Relaxed crystal structures

AgScS2 (R-3m), relaxed in r2SCAN:
{"group": "R-3m", "cell": {"a": 3.775, "c": 22.364}, "sites": [["Ag", "3a", 0, 0, 0], ["Sc", "3b", 0, 0, 0.5], ["S", "6c", 0, 0, 0.105]]}

Ag2TaNbS4 (P-6m2), relaxed in r2SCAN:
{"group": "P-6m2", "cell": {"a": 3.336, "c": 15.775}, "sites": [["Ag", "2g", 0, 0, 0.25], ["Nb", "1c", "1/3", "2/3", 0], ["Ta", "1f", "2/3", "1/3", 0.5], ["S", "2g", 0, 0, 0.0983], ["S", "2g", 0, 0, 0.4021]]}

Ag2TaNbS4 (R3m), relaxed in r2SCAN:
{"group": "R3m", "cell": {"a": 3.343, "c": 46.121}, "sites": [["Ag", "3a", 0, 0, 0], ["Ag", "3a", 0, 0, 0.8286], ["Ta", "3a", 0, 0, 0.7521], ["Nb", "3a", 0, 0, 0.248], ["S", "3a", 0, 0, 0.0521], ["S", "3a", 0, 0, 0.1196], ["S", "3a", 0, 0, 0.9482], ["S", "3a", 0, 0, 0.8811]]}

Ag2MgTiS4 (C2/m), relaxed in r2SCAN:
{"group": "C2/m", "cell": {"a": 15.15, "b": 3.588, "c": 6.457, "beta": 107.27}, "sites": [["Ti", "2a", 0, 0, 0], ["Mg", "2d", 0, 0.5, 0.5], ["Ag", "4i", 0.2527, 0, 0.8114], ["S", "4i", 0.0912, 0, 0.7496], ["S", "4i", 0.5944, 0, 0.2219]]}

Ag2ScVS4 (C2/m), relaxed in r2SCAN:
{"group": "C2/m", "cell": {"a": 14.839, "b": 3.671, "c": 6.259, "beta": 93.64}, "sites": [["V", "2a", 0, 0, 0], ["Sc", "2d", 0, 0.5, 0.5], ["Ag", "4i", 0.2504, 0, 0.7918], ["S", "4i", 0.0934, 0, 0.694], ["S", "4i", 0.5906, 0, 0.1655]]}

Ag2ScVS4 (C2/m), relaxed in r2SCAN:
{"group": "C2/m", "cell": {"a": 6.397, "b": 3.6, "c": 14.968, "beta": 100.19}, "sites": [["Ag", "4i", 0.497, 0, 0.7454], ["Sc", "2a", 0, 0, 0], ["V", "2c", 0, 0, 0.5], ["S", "4i", 0.3694, 0, 0.5876], ["S", "4i", 0.3698, 0, 0.0973]]}

Ag2ScVS4 (Pmma), relaxed in r2SCAN:
{"group": "Pmma", "cell": {"a": 14.87, "b": 3.663, "c": 6.274}, "sites": [["V", "2a", 0, 0, 0], ["Sc", "2d", 0, 0.5, 0.5], ["Ag", "2e", 0.25, 0, 0.2796], ["Ag", "2f", 0.25, 0.5, 0.8674], ["S", "4i", 0.0922, 0, 0.3186], ["S", "4j", 0.091, 0.5, 0.847]]}
